Relaxed structures from a DFT study of one Nb atom on free-standing monolayer 1H-MoSe2 with one Mo vacancy

They can include metastable forms and reference structures, such as a clean host or a free molecule. Learned potentials proposed many of the starting structures, and made any amorphous part.

A slab (Mo26NbSe54, net moment 3 μB), relaxed in r2SCAN+rVV10:
81
Lattice="14.8664 8.5831 0 -14.8664 8.5831 0 0 0 17" pbc="T T F"
Se 4.941 4.745 6.404
Se -8.266 4.772 6.41
Se -4.95 4.756 6.4
Se -1.655 4.776 6.431
Se 1.65 4.76 6.441
Se 8.254 4.765 6.394
Se -6.609 7.621 6.384
Se -3.3 7.639 6.377
Se 0 7.632 6.396
Se 3.295 7.635 6.379
Se 6.598 7.62 6.376
Se 9.896 7.627 6.427
Se -8.28 10.483 6.407
Se -4.965 10.492 6.378
Se -1.637 10.513 6.403
Se 1.647 10.511 6.406
Se 4.96 10.495 6.385
Se 8.271 10.492 6.4
Se -3.304 13.351 6.435
Se -3.264 1.885 6.477
Se -9.925 7.629 6.468
Se -11.607 10.451 6.503
Se 0.013 13.414 6.501
Se 3.3 13.362 6.466
Se -0.006 1.884 6.662
Se 13.217 7.641 6.653
Se -13.319 7.69 6.822
Mo 6.596 5.718 8.046
Mo -4.955 8.584 8.035
Mo -1.654 8.593 8.046
Mo 1.653 8.592 8.049
Mo 4.953 8.581 8.035
Mo -6.615 11.437 8.048
Mo -4.963 2.865 8.079
Mo -1.677 2.947 8.141
Mo -9.881 5.704 8.113
Mo -6.599 5.719 8.053
Mo 9.879 5.708 8.081
Mo -3.318 5.756 8.059
Mo -0.004 5.754 8.085
Mo 3.313 5.753 8.061
Mo -8.222 8.578 8.072
Mo 8.219 8.578 8.057
Mo 11.468 8.561 8.137
Mo -9.904 11.441 8.094
Mo -3.326 11.418 8.059
Mo 0.005 11.441 8.091
Mo 3.325 11.414 8.073
Mo 6.613 11.438 8.053
Mo -1.706 14.24 8.147
Mo 1.687 2.932 8.155
Mo -11.48 8.568 8.201
Mo 1.714 14.248 8.196
Se -8.216 4.743 9.732
Se 8.224 4.75 9.717
Se -4.959 4.783 9.72
Se 4.963 4.789 9.72
Se -6.568 7.622 9.714
Se 6.574 7.62 9.706
Se -3.312 7.661 9.706
Se -0.002 7.668 9.719
Se 3.31 7.657 9.709
Se -8.234 10.49 9.728
Se -4.976 10.469 9.707
Se -1.665 10.475 9.719
Se 1.662 10.471 9.728
Se 4.98 10.46 9.713
Se 8.243 10.485 9.72
Se 3.35 1.951 9.806
Se -1.691 4.884 9.758
Se 1.686 4.884 9.759
Se -9.771 7.604 9.79
Se 9.787 7.603 9.756
Se 11.525 10.509 9.764
Se 3.394 13.244 9.789
Se -3.389 13.263 9.755
Se -0.015 13.299 9.797
Se 0.001 2.297 10.011
Se 12.871 7.433 10.004
Se -12.82 7.405 10.1
Nb 0.016 17.153 10.624

A slab (Mo26NbSe54, net moment 1 μB), relaxed in r2SCAN+rVV10:
81
Lattice="14.8664 8.5831 0 -14.8664 8.5831 0 0 0 17" pbc="T T F"
Se -3.308 1.91 6.841
Se 0 1.948 6.827
Se -8.257 4.766 6.841
Se -4.954 4.768 6.842
Se -1.659 4.78 6.841
Se 1.653 4.792 6.831
Se 4.954 4.768 6.84
Se 8.252 4.765 6.841
Se -13.181 7.612 6.827
Se -9.891 7.62 6.831
Se -6.606 7.628 6.841
Se -3.306 7.637 6.838
Se -0.002 7.635 6.841
Se 3.302 7.633 6.841
Se 6.603 7.628 6.838
Se 9.901 7.628 6.843
Se 13.174 7.607 6.81
Se -8.262 10.491 6.84
Se -4.96 10.489 6.838
Se -1.657 10.491 6.839
Se 1.651 10.493 6.843
Se 4.961 10.486 6.838
Se 8.256 10.488 6.84
Se -3.311 13.345 6.843
Se 0 13.349 6.842
Se 3.31 13.341 6.84
Se 3.296 1.903 6.853
Mo -1.667 2.878 8.5
Mo 1.652 2.909 8.5
Mo 4.955 2.862 8.5
Mo -9.908 5.721 8.499
Mo -6.606 5.72 8.499
Mo -3.306 5.737 8.499
Mo 0 5.728 8.499
Mo 3.304 5.724 8.499
Mo 6.601 5.724 8.499
Mo 9.9 5.717 8.499
Mo -11.522 8.56 8.5
Mo -8.258 8.583 8.499
Mo -4.957 8.585 8.499
Mo -1.654 8.586 8.499
Mo 1.65 8.587 8.499
Mo 4.955 8.582 8.499
Mo 8.25 8.581 8.499
Mo 11.551 8.587 8.5
Nb 14.841 8.57 8.5
Mo -6.61 11.44 8.499
Mo -3.311 11.439 8.499
Mo -0.007 11.443 8.499
Mo 3.314 11.437 8.499
Mo 6.608 11.442 8.499
Mo 9.906 11.44 8.5
Mo -1.656 14.295 8.5
Mo 1.659 14.285 8.5
Se 3.296 1.903 10.147
Se -3.307 1.91 10.158
Se 0.001 1.948 10.173
Se -8.257 4.766 10.158
Se -4.954 4.769 10.156
Se -1.659 4.78 10.159
Se 1.653 4.792 10.168
Se 4.954 4.768 10.159
Se 8.252 4.765 10.158
Se -13.18 7.611 10.173
Se -9.891 7.62 10.169
Se -6.606 7.628 10.157
Se -3.306 7.638 10.16
Se -0.002 7.635 10.158
Se 3.302 7.633 10.157
Se 6.603 7.628 10.16
Se 9.901 7.628 10.156
Se 13.174 7.607 10.19
Se -8.262 10.491 10.159
Se -4.96 10.489 10.16
Se -1.657 10.491 10.159
Se 1.651 10.493 10.156
Se 4.961 10.486 10.16
Se 8.256 10.488 10.159
Se -3.311 13.345 10.156
Se 0 13.349 10.157
Se 3.31 13.34 10.159

A slab (Mo26NbSe54, net moment 3 μB), relaxed in r2SCAN+rVV10:
81
Lattice="14.8664 8.5831 0 -14.8664 8.5831 0 0 0 17" pbc="T T F"
Se 3.306 1.907 6.841
Se -0.001 1.952 6.81
Se -8.256 4.766 6.842
Se -4.955 4.771 6.84
Se -1.656 4.776 6.843
Se 1.653 4.776 6.843
Se 4.953 4.771 6.84
Se 8.254 4.766 6.842
Se -9.899 7.629 6.84
Se -6.601 7.626 6.839
Se -3.305 7.632 6.839
Se -0.001 7.635 6.841
Se 3.303 7.632 6.838
Se 6.599 7.626 6.839
Se 9.897 7.629 6.841
Se -8.262 10.488 6.843
Se -4.959 10.488 6.842
Se -1.652 10.49 6.84
Se 1.65 10.491 6.84
Se 4.957 10.489 6.842
Se 8.26 10.488 6.843
Se 11.558 10.491 6.842
Se -3.324 13.337 6.831
Se 3.322 13.338 6.831
Se -1.687 16.191 6.827
Se 1.684 16.191 6.827
Se -0.001 13.359 6.853
Nb -0.002 0.027 8.5
Mo -4.955 2.866 8.5
Mo -1.661 2.868 8.5
Mo 1.659 2.868 8.5
Mo 4.952 2.866 8.499
Mo -6.605 5.721 8.5
Mo -3.307 5.73 8.5
Mo -0.001 5.732 8.5
Mo 3.305 5.73 8.499
Mo 6.603 5.721 8.5
Mo 9.906 5.718 8.5
Mo -11.542 8.586 8.5
Mo -8.248 8.576 8.5
Mo -4.955 8.582 8.5
Mo -1.656 8.586 8.5
Mo 1.654 8.586 8.499
Mo 4.952 8.582 8.499
Mo 8.245 8.576 8.5
Mo 11.54 8.586 8.5
Mo -6.611 11.442 8.5
Mo -3.306 11.441 8.5
Mo -0.001 11.443 8.499
Mo 3.303 11.442 8.499
Mo 6.609 11.442 8.5
Mo -1.694 14.28 8.5
Mo 1.692 14.279 8.499
Mo 4.958 14.301 8.5
Se -0.001 13.359 10.146
Se 3.306 1.907 10.158
Se -0.001 1.952 10.19
Se -8.256 4.766 10.158
Se -4.955 4.771 10.16
Se -1.655 4.776 10.157
Se 1.654 4.776 10.156
Se 4.953 4.771 10.159
Se 8.253 4.766 10.158
Se -9.899 7.628 10.159
Se -6.601 7.626 10.161
Se -3.305 7.632 10.161
Se -0.001 7.635 10.158
Se 3.303 7.632 10.16
Se 6.599 7.626 10.161
Se 9.896 7.629 10.16
Se -8.262 10.488 10.156
Se -4.959 10.489 10.158
Se -1.651 10.491 10.159
Se 1.65 10.491 10.159
Se 4.957 10.489 10.157
Se 8.26 10.488 10.157
Se 11.558 10.491 10.158
Se -3.324 13.338 10.169
Se 3.322 13.338 10.168
Se -1.687 16.19 10.173
Se 1.684 16.19 10.172

A slab (Mo26Se54, net moment 2 μB), relaxed in r2SCAN+rVV10:
80
Lattice="14.8664 8.5831 0 -14.8664 8.5831 0 0 0 17" pbc="T T F"
Se -3.306 1.91 6.84
Se -4.956 4.774 6.841
Se -1.66 4.808 6.828
Se 1.64 4.802 6.83
Se 4.944 4.755 6.841
Se 8.254 4.767 6.845
Se -9.889 7.604 6.83
Se -6.607 7.633 6.842
Se -3.311 7.646 6.838
Se -0.004 7.648 6.841
Se 3.306 7.63 6.842
Se 6.61 7.619 6.84
Se 9.917 7.624 6.835
Se -8.278 10.489 6.841
Se -4.964 10.5 6.84
Se -1.659 10.499 6.841
Se 1.655 10.49 6.841
Se 4.966 10.478 6.838
Se 8.262 10.482 6.842
Se 3.333 13.326 6.828
Se 6.62 13.341 6.841
Se -3.307 13.361 6.834
Se 0.001 13.351 6.841
Se -0.026 1.912 6.91
Se 3.25 1.877 6.862
Se 13.286 7.672 6.909
Se 1.642 16.189 6.91
Mo 4.932 2.849 8.5
Mo -4.958 2.863 8.5
Mo -1.692 2.924 8.5
Mo 1.606 2.922 8.501
Mo -6.604 5.722 8.5
Mo -3.311 5.745 8.5
Mo -0.006 5.744 8.5
Mo 3.301 5.723 8.5
Mo 6.597 5.714 8.5
Mo 9.914 5.725 8.5
Mo -11.534 8.514 8.5
Mo -8.261 8.582 8.5
Mo -4.959 8.594 8.499
Mo -1.66 8.595 8.5
Mo 1.653 8.588 8.5
Mo 4.962 8.577 8.499
Mo 8.261 8.573 8.5
Mo 11.546 8.594 8.5
Mo -6.621 11.441 8.5
Mo -0.001 11.442 8.5
Mo 3.319 11.428 8.5
Mo 6.612 11.433 8.5
Mo -3.312 11.452 8.5
Mo 1.687 14.241 8.5
Mo -1.654 14.287 8.5
Mo 4.97 14.291 8.5
Se -0.026 1.913 10.09
Se 3.251 1.877 10.139
Se 13.286 7.671 10.092
Se 1.642 16.189 10.09
Se -3.305 1.91 10.16
Se -4.955 4.774 10.158
Se -1.66 4.808 10.172
Se 1.64 4.802 10.17
Se 4.945 4.755 10.159
Se 8.254 4.766 10.154
Se -9.888 7.604 10.171
Se -6.606 7.633 10.157
Se -3.311 7.646 10.162
Se -0.004 7.648 10.158
Se 3.306 7.63 10.157
Se 6.61 7.619 10.159
Se 9.917 7.624 10.165
Se -8.278 10.489 10.158
Se -4.964 10.499 10.159
Se -1.659 10.498 10.158
Se 1.655 10.49 10.158
Se 4.966 10.478 10.161
Se 8.262 10.482 10.158
Se 3.333 13.326 10.172
Se 6.62 13.34 10.158
Se -3.307 13.361 10.166
Se 0.001 13.351 10.159
